Relaxed point defects in Zn2Ti3O8 (P4332)

Each is one defect in a periodic cell, named by the atoms that it adds and removes. Nearby atoms may have rearranged, and its site needn't be the most stable one. Unless it was free, the lattice is the bulk crystal's, which may come from another functional.

Fe in place of one Zn atom (FeO128Ti48Zn31, charge +3, atomic moments summing to 2.9 μB), relaxed in r2SCAN:
208
Lattice="8.3751 -8.3751 -8.3751 8.3751 8.3751 -8.3751 8.3751 -8.3751 8.3751" pbc="T T T"
Ti 15.68 1.059 -13.752
O 15.605 -0.888 -13.495
O 13.473 3.019 -11.657
O 19.789 -3.27 -11.643
Ti 15.722 -1.171 -11.639
Ti 11.657 -5.246 -11.41
Ti 20.002 -5.245 -11.404
O 15.828 -3 -11.396
O 13.773 -0.916 -11.396
Ti 11.626 3.143 -11.407
Zn 10.398 -2.184 -10.387
Zn 18.791 -2.155 -10.403
Zn 10.417 6.223 -10.404
O 19.76 -5.118 -9.563
O 15.573 -1.182 -9.585
O 11.376 3.262 -9.559
O 11.37 -5.142 -9.549
O 15.845 -5.094 -9.544
Ti 13.526 -1.048 -9.549
Ti 9.421 -5.383 -9.416
Ti 15.609 -3.253 -9.423
O 13.729 -7.448 -9.292
Ti 17.806 -5.342 -9.319
O 17.654 -3.28 -9.282
O 13.753 -2.996 -9.314
O 11.657 -1.157 -9.298
O 13.752 0.905 -9.291
Ti 9.421 3.042 -9.319
O 9.304 -3.345 -9.191
Zn 16.681 -0.082 -8.403
Zn 12.522 -4.142 -8.329
Zn 20.865 -4.124 -8.31
Zn 12.517 4.23 -8.333
O 13.442 -9.219 -7.457
Ti 13.752 -7.219 -7.452
Ti 21.946 -7.216 -7.484
O 17.917 -5.099 -7.47
O 15.836 -3.024 -7.47
O 13.46 -0.91 -7.474
O 9.539 3.293 -7.465
O 7.459 -3.036 -7.438
O 9.553 -1.16 -7.429
Ti 11.447 -0.904 -7.383
Ti 13.631 1.169 -7.443
Ti 19.791 -9.335 -7.329
O 9.587 -5.265 -7.341
O 20.017 -7.478 -7.22
O 15.621 -7.449 -7.193
O 23.922 -7.437 -7.216
O 13.55 -5.381 -7.217
O 21.85 -5.376 -7.19
Ti 17.691 -3.145 -7.223
Ti 9.297 -3.02 -7.208
O 11.365 -3.001 -7.198
O 7.187 0.94 -7.188
O 11.652 0.92 -7.228
O 15.57 0.935 -7.188
O 13.501 3.007 -7.201
Ti 9.277 5.227 -7.22
O 11.616 -7.344 -7.095
Zn 14.588 -10.4 -6.348
Zn 22.962 -10.408 -6.335
Fe 10.511 -6.27 -6.274
Zn 14.583 -2.066 -6.336
Zn 18.902 -6.223 -6.229
Zn 10.524 2.16 -6.223
O 11.631 -9.555 -5.381
O 20.006 -9.569 -5.371
O 13.786 -7.199 -5.388
O 22.125 -7.198 -5.379
O 9.559 -3.269 -5.384
O 13.412 -3.343 -5.377
O 17.927 -3.251 -5.373
O 11.623 -1.167 -5.376
O 5.379 1.196 -5.376
O 13.749 1.196 -5.388
O 9.57 5.125 -5.378
Ti 15.863 -7.388 -5.305
O 9.319 -7.042 -5.27
O 11.558 -5.284 -5.306
Ti 13.808 -5.184 -5.258
Ti 7.438 1.053 -5.342
Ti 5.314 -5.092 -5.242
Ti 11.516 -2.966 -5.191
Ti 5.35 3.248 -5.242
Ti 11.516 -11.414 -5.093
Ti 19.89 -11.415 -5.114
O 15.608 -9.309 -5.086
O 17.687 -7.237 -5.087
O 7.165 -5.366 -5.128
O 15.609 -5.382 -5.129
O 20.03 -5.091 -5.089
O 7.219 -0.912 -5.099
O 15.557 -0.918 -5.103
O 9.288 1.165 -5.104
O 7.193 3.008 -5.116
O 11.66 3.299 -5.098
Zn 12.631 -8.323 -4.243
Zn 20.973 -8.332 -4.236
Zn 12.635 0.079 -4.241
Zn 8.419 -4.249 -4.138
Zn 16.836 -4.239 -4.114
Zn 8.446 4.124 -4.136
O 13.414 -5.383 -3.357
O 11.383 -3.371 -3.354
O 19.762 -11.667 -3.263
O 15.849 -7.478 -3.284
O 7.536 -7.448 -3.331
O 11.352 -7.205 -3.277
O 19.771 -3.279 -3.273
Ti 15.682 -1.166 -3.257
Ti 7.341 -1.149 -3.258
O 7.481 0.897 -3.285
O 15.846 0.891 -3.28
O 11.384 1.185 -3.262
O 5.108 3.033 -3.268
O 13.476 3.026 -3.286
Ti 15.71 -9.548 -3.22
O 19.761 -7.199 -3.239
Ti 17.924 -7.445 -3.109
Ti 9.536 0.938 -3.149
O 17.918 -13.757 -2.967
O 15.844 -11.397 -2.965
O 9.306 -9.284 -3.05
O 13.76 -9.308 -2.997
O 17.662 -9.294 -2.985
Ti 9.519 -7.442 -3.016
O 9.559 -5.388 -2.993
O 17.945 -5.388 -2.993
Ti 11.579 -5.26 -2.958
O 7.448 -3.003 -2.998
O 15.804 -3.014 -3.017
O 13.728 -0.954 -3.015
O 5.369 -0.926 -3.006
O 9.297 -0.919 -3.033
O 17.656 -0.933 -3.038
O 9.575 2.997 -3.003
Zn 6.349 -6.347 -2.176
Zn 14.69 -6.331 -2.174
Zn 6.361 2.038 -2.167
Zn 14.712 2.035 -2.158
Zn 10.426 -2.187 -2.082
O 15.569 -9.585 -1.171
O 9.318 -7.202 -1.159
O 17.689 -7.186 -1.169
O 7.455 -5.097 -1.156
O 11.384 -5.141 -1.162
O 15.833 -5.1 -1.187
O 7.181 -1.183 -1.187
O 15.545 -1.2 -1.202
Ti 13.489 -1.07 -1.165
Ti 5.128 -1.028 -1.176
O 9.32 1.187 -1.194
O 15.851 -13.495 -1.137
Ti 13.499 -9.415 -1.144
Ti 15.588 -3.255 -1.065
Ti 15.574 -11.638 -1.02
Ti 7.208 -3.228 -1.05
O 13.747 -11.39 -0.924
O 11.656 -9.535 -0.912
O 13.726 -7.461 -0.915
Ti 9.373 -5.304 -0.903
O 9.286 -3.298 -0.912
O 17.645 -3.275 -0.9
O 5.362 -2.979 -0.922
O 13.739 -3.023 -0.946
O 11.644 -1.207 -0.92
O 3.27 -1.131 -0.898
O 13.699 0.905 -0.936
Zn 16.67 -8.405 -0.062
Zn 8.362 -0.073 -0.085
Zn 16.669 -0.078 -0.068
Zn 12.515 -4.121 0.082
O 9.561 -9.562 0.936
O 13.467 -9.275 0.902
Ti 13.606 -7.219 0.941
O 9.525 -5.106 0.921
O 7.464 -3.008 0.903
O 15.825 -3.025 0.91
O 1.183 -1.163 0.943
O 9.564 -1.193 0.937
O 13.462 -0.906 0.891
Ti 3.027 -1.047 1.048
Ti 11.407 -9.312 1.052
O 11.368 -11.368 1.197
O 11.651 -7.463 1.163
O 13.496 -5.37 1.188
Ti 9.311 -3.128 1.173
O 3.009 -2.968 1.166
O 11.365 -3.011 1.201
Zn 14.582 -10.397 2.045
Zn 10.532 -6.23 2.161
O 13.464 -11.638 3.035
O 11.625 -9.553 3.009
Ti 7.425 -7.331 3.041
O 5.096 -3.27 3.016
O 9.55 -3.259 3.011
O 13.467 -3.277 3.03
Ti 5.342 -5.12 3.139
Ti 11.494 -11.395 3.254
O 9.28 -7.215 3.284
O 7.189 -5.375 3.258
O 11.657 -5.097 3.301
Zn 12.622 -8.311 4.123
Zn 8.419 -4.243 4.236
O 11.372 -7.191 5.119
Ti 9.531 -7.483 5.213
O 9.318 -7.22 7.2

Fe in place of one Ti atom (FeO64Ti23Zn16, charge -2, atomic moments summing to 3.9 μB), loosely relaxed in r2SCAN:
104
Lattice="8.3751 8.3751 0 8.3751 0 -8.3751 0 8.3751 -8.3751" pbc="T T T"
Zn 14.614 14.705 -14.721
Zn 10.52 10.515 -14.594
Ti 7.465 9.421 -13.705
O 13.482 13.471 -13.731
Ti 13.7 11.619 -13.596
O 7.196 7.459 -13.472
O 9.274 9.519 -13.508
O 11.664 11.663 -13.499
Ti 11.52 13.695 -13.51
Zn 8.425 12.512 -12.513
O 7.455 9.274 -11.666
O 13.463 11.394 -11.672
O 11.395 13.49 -11.673
Ti 7.352 7.225 -11.63
O 11.378 9.551 -11.617
O 9.569 11.366 -11.467
O 7.436 5.366 -11.383
O 5.367 7.443 -11.367
O 9.274 7.445 -11.439
Ti 9.517 9.348 -11.416
Ti 11.58 11.508 -11.377
Zn 6.332 10.401 -10.528
Zn 14.69 10.425 -10.525
Zn 10.41 6.245 -10.425
Zn 10.419 14.603 -10.415
O 7.193 7.178 -9.567
O 9.283 9.465 -9.587
O 7.379 11.674 -9.564
O 11.47 11.659 -9.582
O 7.465 3.282 -9.542
Ti 5.136 7.326 -9.519
Ti 13.52 7.313 -9.523
Ti 7.228 5.137 -9.428
Ti 7.266 13.467 -9.413
Ti 9.422 3.038 -9.324
O 9.285 5.099 -9.291
O 5.384 5.37 -9.293
O 3.286 7.215 -9.284
O 11.659 7.207 -9.286
O 5.347 9.281 -9.28
O 13.729 9.289 -9.275
Fe 9.428 11.42 -9.332
O 9.274 13.557 -9.269
Zn 8.312 8.32 -8.419
Zn 4.136 4.246 -8.302
Zn 12.533 4.243 -8.332
O 9.541 3.275 -7.477
O 7.475 5.356 -7.464
O 5.109 7.469 -7.466
O 13.473 7.465 -7.466
O 7.469 13.713 -7.455
O 1.199 7.225 -7.424
O 9.566 7.187 -7.435
Ti 5.228 9.519 -7.428
Ti 13.619 9.519 -7.427
O 9.561 11.681 -7.375
Ti 3.009 7.425 -7.327
Ti 11.417 7.429 -7.333
O 7.188 0.926 -7.189
O 5.123 2.995 -7.187
Ti 9.327 5.236 -7.233
O 3.014 5.386 -7.178
O 11.38 5.368 -7.205
O 3.284 9.282 -7.207
O 7.19 9.3 -7.176
O 11.656 9.272 -7.206
O 5.12 11.368 -7.197
Ti 9.329 13.512 -7.249
Zn 6.225 6.335 -6.328
Zn 10.53 10.513 -6.228
O 5.362 1.187 -5.376
O 5.104 5.087 -5.35
O 9.557 5.122 -5.388
O 3.275 7.193 -5.363
O 11.641 7.179 -5.377
O 5.373 9.562 -5.372
O 1.197 5.159 -5.35
Ti 7.428 9.426 -5.332
Ti 5.333 3.237 -5.235
O 7.182 3.004 -5.122
O 3.277 3.286 -5.085
Ti 3.121 5.35 -5.131
O 7.203 7.47 -5.084
O 9.281 9.528 -5.094
O 7.186 11.381 -5.114
Zn 4.25 0.048 -4.244
Zn 0.061 4.144 -4.151
Zn 4.235 8.446 -4.236
O 2.997 1.18 -3.263
O 5.084 3.012 -3.279
O 3.037 5.101 -3.27
O 7.466 9.296 -3.276
Ti 7.324 7.228 -3.225
Ti 9.521 9.322 -3.145
O 1.185 3.008 -3.005
Ti 3.241 3.147 -3.044
O 7.45 5.391 -3.021
O 5.363 7.448 -3
O 9.288 7.479 -3.029
O 0.927 1.191 -1.181
O 3.005 3.26 -1.188
O 7.182 7.215 -1.197
O 5.383 5.39 -0.927
Zn 8.323 8.305 -0.046

Fe in place of one Ti atom (FeO64Ti23Zn16, charge +2), loosely relaxed in r2SCAN:
104
Lattice="8.3751 8.3751 0 8.3751 0 -8.3751 0 8.3751 -8.3751" pbc="T T T"
Zn 14.605 14.707 -14.692
Zn 10.517 10.531 -14.62
Ti 7.415 9.418 -13.731
O 13.459 13.468 -13.718
Ti 13.72 11.625 -13.611
O 7.221 7.473 -13.451
O 9.292 9.552 -13.459
Ti 11.504 13.745 -13.5
O 11.637 11.638 -13.433
Zn 8.432 12.503 -12.495
Ti 7.332 7.232 -11.589
O 7.486 9.297 -11.631
Ti 9.529 9.332 -11.565
O 11.387 9.561 -11.6
O 13.452 11.406 -11.613
O 11.406 13.463 -11.645
Ti 11.624 11.519 -11.473
O 7.464 5.393 -11.369
O 5.382 7.457 -11.367
O 9.295 7.508 -11.327
O 9.542 11.369 -11.318
Zn 6.349 10.423 -10.523
Zn 14.728 10.406 -10.525
Zn 10.414 6.207 -10.414
Zn 10.415 14.592 -10.414
O 7.623 11.624 -9.561
O 7.465 3.283 -9.546
O 7.185 7.199 -9.541
Ti 5.125 7.329 -9.524
Ti 13.497 7.33 -9.53
O 9.262 9.687 -9.524
O 11.217 11.656 -9.534
Ti 7.221 5.125 -9.41
Ti 7.219 13.571 -9.428
Ti 9.422 3.041 -9.323
O 9.279 5.092 -9.274
O 5.362 5.365 -9.307
O 3.279 7.208 -9.281
O 11.666 7.193 -9.292
O 5.367 9.307 -9.274
O 13.739 9.269 -9.29
Fe 9.416 11.437 -9.343
O 9.304 13.414 -9.278
Zn 8.317 8.347 -8.412
Zn 4.112 4.238 -8.33
Zn 12.493 4.242 -8.311
O 9.582 11.613 -7.593
O 9.54 3.283 -7.471
O 7.467 5.35 -7.461
O 1.18 7.177 -7.46
O 9.566 7.203 -7.469
O 5.085 7.476 -7.464
O 13.478 7.458 -7.474
O 7.46 13.693 -7.471
Ti 5.236 9.533 -7.427
Ti 13.608 9.522 -7.442
Ti 3.057 7.449 -7.326
Ti 11.414 7.422 -7.333
O 7.204 0.931 -7.19
O 5.103 2.994 -7.214
Ti 9.31 5.23 -7.223
O 2.983 5.352 -7.206
O 11.375 5.378 -7.172
O 3.269 9.284 -7.213
O 7.19 9.338 -7.181
O 11.657 9.277 -7.238
O 5.108 11.382 -7.175
Ti 9.317 13.657 -7.242
Zn 6.223 6.33 -6.339
Zn 10.528 10.51 -6.25
O 5.389 1.183 -5.384
O 1.175 5.039 -5.416
O 5.088 5.088 -5.363
O 9.558 5.113 -5.366
O 3.246 7.169 -5.381
O 11.629 7.202 -5.368
O 5.365 9.566 -5.363
Ti 7.431 9.432 -5.325
Ti 5.345 3.244 -5.238
O 7.192 2.999 -5.114
O 3.29 3.26 -5.106
Ti 3.139 5.307 -5.137
O 7.218 7.463 -5.109
O 9.281 9.564 -5.109
O 7.177 11.386 -5.097
Zn 4.254 0.06 -4.24
Zn 4.242 8.404 -4.238
Zn 0.056 4.132 -4.11
O 3.007 1.179 -3.257
O 5.107 3.025 -3.275
O 3.006 5.087 -3.298
Ti 7.341 7.22 -3.277
O 7.472 9.264 -3.286
Ti 9.54 9.315 -3.137
O 1.193 2.991 -2.997
Ti 3.25 3.129 -3.031
O 7.443 5.364 -2.995
O 5.389 7.435 -2.998
O 9.287 7.46 -3.023
O 0.935 1.188 -1.19
O 3.006 3.265 -1.191
O 7.212 7.15 -1.17
O 5.391 5.331 -0.94
Zn 8.33 8.34 -0.064

Fe in place of one Ti atom (FeO64Ti23Zn16, charge +4), loosely relaxed in r2SCAN:
104
Lattice="8.3751 8.3751 0 8.3751 0 -8.3751 0 8.3751 -8.3751" pbc="T T T"
Zn 10.518 10.538 -14.665
Zn 14.586 14.717 -14.709
Ti 7.378 9.42 -13.751
O 13.454 13.473 -13.728
Ti 13.756 11.637 -13.647
O 7.223 7.472 -13.487
O 9.297 9.55 -13.507
O 11.65 11.625 -13.47
Ti 11.507 13.747 -13.502
Zn 8.43 12.516 -12.46
O 7.481 9.3 -11.699
Ti 9.496 9.364 -11.667
O 13.486 11.396 -11.661
Ti 7.334 7.227 -11.627
O 11.368 9.547 -11.605
Ti 11.662 11.473 -11.573
O 11.408 13.419 -11.63
O 7.469 5.396 -11.383
O 5.386 7.474 -11.388
O 9.283 7.554 -11.315
O 9.586 11.386 -11.29
Zn 6.23 10.271 -10.623
Zn 14.728 10.4 -10.531
Zn 10.42 14.6 -10.468
Zn 10.378 6.228 -10.419
O 7.467 3.278 -9.563
O 7.162 7.194 -9.569
Ti 5.108 7.318 -9.548
Ti 13.399 7.395 -9.541
O 11.391 11.591 -9.503
Ti 7.237 5.115 -9.43
O 8.988 9.801 -9.448
O 7.985 10.859 -9.412
Ti 7.18 13.804 -9.383
Ti 9.427 3.053 -9.334
O 9.271 5.096 -9.275
O 5.366 5.361 -9.334
O 3.259 7.167 -9.297
O 11.602 7.242 -9.286
O 5.328 9.282 -9.276
O 13.676 9.306 -9.305
Fe 9.709 11.59 -9.316
O 9.278 13.338 -9.312
Zn 8.37 0.037 -8.4
Zn 4.198 4.292 -8.272
Zn 12.489 4.26 -8.31
Zn 8.213 8.193 -8.308
O 9.674 11.714 -7.551
O 9.519 3.285 -7.477
O 7.461 5.365 -7.478
O 1.172 7.176 -7.477
O 5.069 7.461 -7.484
O 13.452 7.476 -7.488
O 7.464 13.664 -7.472
O 9.561 7.192 -7.43
Ti 5.225 9.536 -7.425
Ti 13.588 9.542 -7.448
Ti 11.397 7.442 -7.3
Ti 3.057 7.453 -7.336
O 7.172 0.954 -7.212
O 5.122 3.01 -7.187
Ti 9.298 5.214 -7.203
O 2.973 5.338 -7.197
O 11.367 5.382 -7.158
O 3.261 9.285 -7.24
O 7.168 9.322 -7.174
O 11.64 9.298 -7.221
O 5.128 11.39 -7.205
Ti 9.314 13.686 -7.146
Zn 6.205 6.326 -6.359
Zn 10.534 10.531 -6.215
O 5.384 1.2 -5.377
O 1.171 5.119 -5.354
O 3.246 7.187 -5.402
O 5.365 9.576 -5.379
O 5.095 5.108 -5.341
O 9.56 5.101 -5.349
O 11.611 7.204 -5.349
Ti 7.444 9.447 -5.326
Ti 5.364 3.266 -5.221
O 7.202 3.013 -5.106
O 3.285 3.294 -5.091
Ti 3.164 5.331 -5.098
O 7.228 7.444 -5.134
O 9.287 9.558 -5.105
O 7.209 11.389 -5.132
Zn 4.246 8.415 -4.253
Zn 4.244 0.067 -4.248
Zn 0.056 4.127 -4.102
O 3.015 1.19 -3.253
O 5.115 3.056 -3.259
O 3.018 5.113 -3.271
Ti 7.322 7.23 -3.331
O 7.46 9.244 -3.297
Ti 9.555 9.311 -3.135
O 1.201 2.993 -3.006
Ti 3.241 3.148 -3.022
O 5.388 7.439 -3.003
O 9.267 7.451 -3.022
O 7.441 5.35 -2.911
O 0.952 1.196 -1.202
O 3.006 3.277 -1.184
O 7.195 7.234 -1.132
O 5.371 5.387 -0.931

Fe in place of one Ti atom (FeO64Ti23Zn16, charge -3, atomic moments summing to 4.8 μB), relaxed in r2SCAN:
104
Lattice="8.3751 8.3751 0 8.3751 0 -8.3751 0 8.3751 -8.3751" pbc="T T T"
Zn 14.617 14.701 -14.718
Zn 10.517 10.512 -14.597
Ti 7.46 9.42 -13.7
O 13.481 13.469 -13.733
Ti 13.696 11.612 -13.595
O 7.192 7.459 -13.469
O 9.273 9.516 -13.509
O 11.66 11.658 -13.503
Ti 11.519 13.693 -13.518
Zn 8.42 12.514 -12.519
O 7.45 9.28 -11.662
O 13.46 11.396 -11.671
O 11.393 13.49 -11.673
Ti 7.353 7.228 -11.623
O 11.375 9.552 -11.616
O 9.567 11.366 -11.477
O 7.436 5.368 -11.385
O 5.366 7.443 -11.365
O 9.274 7.448 -11.441
Ti 9.514 9.355 -11.413
Ti 11.577 11.512 -11.38
Zn 6.328 10.406 -10.525
Zn 14.686 10.429 -10.522
Zn 10.413 6.249 -10.431
Zn 10.424 14.61 -10.421
O 7.197 7.183 -9.562
O 9.281 9.464 -9.584
O 7.379 11.677 -9.565
O 11.469 11.659 -9.584
O 7.462 3.281 -9.545
Ti 5.14 7.323 -9.514
Ti 13.524 7.315 -9.516
Ti 7.236 5.138 -9.425
Ti 7.268 13.474 -9.415
Ti 9.423 3.046 -9.333
O 9.291 5.106 -9.298
O 5.384 5.371 -9.293
O 3.287 7.216 -9.283
O 11.658 7.203 -9.286
O 5.351 9.282 -9.278
O 13.729 9.292 -9.274
Fe 9.423 11.425 -9.334
O 9.279 13.569 -9.27
Zn 8.316 8.32 -8.412
Zn 4.139 4.244 -8.307
Zn 12.539 4.239 -8.335
O 9.546 3.274 -7.475
O 7.475 5.357 -7.461
O 5.111 7.466 -7.464
O 13.479 7.459 -7.46
O 7.471 13.713 -7.456
O 1.199 7.227 -7.419
O 9.566 7.185 -7.437
Ti 5.234 9.516 -7.425
Ti 13.617 9.514 -7.423
O 9.566 11.678 -7.373
Ti 3.01 7.423 -7.324
Ti 11.42 7.422 -7.336
Ti 9.334 13.507 -7.26
O 7.187 0.927 -7.186
O 5.12 2.994 -7.189
Ti 9.331 5.229 -7.238
O 3.018 5.383 -7.186
O 11.387 5.362 -7.209
O 3.287 9.281 -7.207
O 7.191 9.299 -7.174
O 11.655 9.27 -7.203
O 5.123 11.366 -7.199
Zn 6.226 6.334 -6.327
Zn 10.529 10.507 -6.227
O 5.358 1.182 -5.371
O 5.106 5.085 -5.352
O 9.555 5.119 -5.389
O 1.196 5.16 -5.354
O 3.277 7.191 -5.365
O 11.642 7.178 -5.376
O 5.368 9.558 -5.367
Ti 7.428 9.424 -5.323
Ti 5.327 3.234 -5.235
O 7.18 3.004 -5.123
O 3.274 3.28 -5.091
Ti 3.118 5.342 -5.134
O 7.201 7.468 -5.085
O 9.281 9.531 -5.093
O 7.185 11.382 -5.114
Zn 4.246 0.044 -4.241
Zn 0.057 4.149 -4.159
Zn 4.23 8.442 -4.232
O 2.997 1.179 -3.263
O 5.084 3.01 -3.279
O 3.037 5.102 -3.272
O 7.459 9.3 -3.27
Ti 7.321 7.234 -3.223
Ti 9.517 9.327 -3.137
O 1.178 3.017 -3.014
Ti 3.236 3.146 -3.045
O 7.454 5.392 -3.022
O 5.364 7.452 -3.001
O 9.288 7.48 -3.027
O 0.923 1.188 -1.18
O 3.01 3.265 -1.188
O 7.189 7.219 -1.19
O 5.386 5.388 -0.929
Zn 8.328 8.311 -0.041

Fe in place of one Ti atom (FeO64Ti23Zn16, charge +3, atomic moments summing to 1 μB), loosely relaxed in r2SCAN:
104
Lattice="8.3751 8.3751 0 8.3751 0 -8.3751 0 8.3751 -8.3751" pbc="T T T"
Zn 14.602 14.71 -14.711
Zn 10.533 10.547 -14.646
Ti 7.38 9.415 -13.744
O 13.461 13.47 -13.736
Ti 13.738 11.629 -13.643
O 7.228 7.467 -13.483
O 9.295 9.558 -13.496
Ti 11.513 13.735 -13.508
O 11.653 11.635 -13.447
Zn 8.424 12.524 -12.473
O 7.475 9.297 -11.706
Ti 9.494 9.375 -11.651
O 11.417 13.445 -11.651
Ti 7.332 7.234 -11.619
O 11.358 9.567 -11.595
O 13.493 11.404 -11.65
Ti 11.675 11.502 -11.501
O 7.477 5.401 -11.383
O 5.386 7.471 -11.385
O 9.288 7.565 -11.311
O 9.573 11.405 -11.279
Zn 6.237 10.279 -10.608
Zn 14.732 10.404 -10.523
Zn 10.442 14.62 -10.473
Zn 10.38 6.229 -10.425
O 7.471 3.282 -9.558
O 7.168 7.196 -9.568
Ti 5.113 7.31 -9.542
Ti 13.406 7.39 -9.539
O 8.94 9.808 -9.462
O 11.388 11.63 -9.523
Ti 7.232 5.123 -9.43
O 7.905 10.85 -9.403
O 9.269 13.371 -9.356
Ti 7.194 13.807 -9.378
Ti 9.43 3.055 -9.333
O 9.278 5.096 -9.278
O 5.372 5.363 -9.328
O 3.267 7.186 -9.292
O 11.609 7.238 -9.292
O 5.32 9.277 -9.27
O 13.685 9.301 -9.303
Fe 9.642 11.611 -9.345
Zn 4.179 4.274 -8.282
Zn 12.497 4.254 -8.317
Zn 8.223 8.207 -8.313
O 9.647 11.659 -7.567
O 9.529 3.281 -7.477
O 7.469 5.364 -7.476
O 1.174 7.142 -7.484
O 5.068 7.457 -7.478
O 13.461 7.468 -7.49
O 7.48 13.677 -7.477
O 9.568 7.193 -7.435
Ti 5.213 9.524 -7.424
Ti 13.593 9.539 -7.447
Ti 3.048 7.435 -7.331
Ti 11.406 7.432 -7.299
O 7.179 0.945 -7.208
O 5.128 3.005 -7.182
Ti 9.311 5.214 -7.212
O 2.984 5.36 -7.188
O 11.372 5.379 -7.172
O 3.257 9.275 -7.221
O 7.156 9.296 -7.162
O 11.651 9.285 -7.219
O 5.118 11.38 -7.201
Ti 9.339 13.618 -7.171
Zn 6.21 6.326 -6.363
Zn 10.545 10.523 -6.223
O 5.386 1.192 -5.379
O 1.172 5.088 -5.376
O 9.559 5.101 -5.358
O 3.241 7.189 -5.379
O 11.619 7.199 -5.356
O 5.359 9.576 -5.367
O 5.101 5.109 -5.338
Ti 7.435 9.453 -5.33
Ti 5.358 3.263 -5.224
O 7.198 3.01 -5.104
O 3.296 3.289 -5.093
Ti 3.169 5.339 -5.111
O 7.225 7.445 -5.13
O 9.28 9.565 -5.107
O 7.199 11.391 -5.13
Zn 4.244 0.062 -4.247
Zn 4.231 8.43 -4.239
Zn 0.05 4.126 -4.106
O 3.012 1.19 -3.26
O 5.116 3.05 -3.258
O 3.011 5.111 -3.28
Ti 7.323 7.243 -3.33
O 7.46 9.252 -3.293
Ti 9.551 9.316 -3.141
O 1.201 2.995 -3.008
Ti 3.243 3.152 -3.032
O 5.388 7.441 -3.001
O 9.269 7.459 -3.028
O 7.446 5.36 -2.919
O 0.951 1.196 -1.201
O 3.008 3.276 -1.191
O 7.202 7.238 -1.137
O 5.382 5.382 -0.933
Zn 0.011 0.026 -0.014
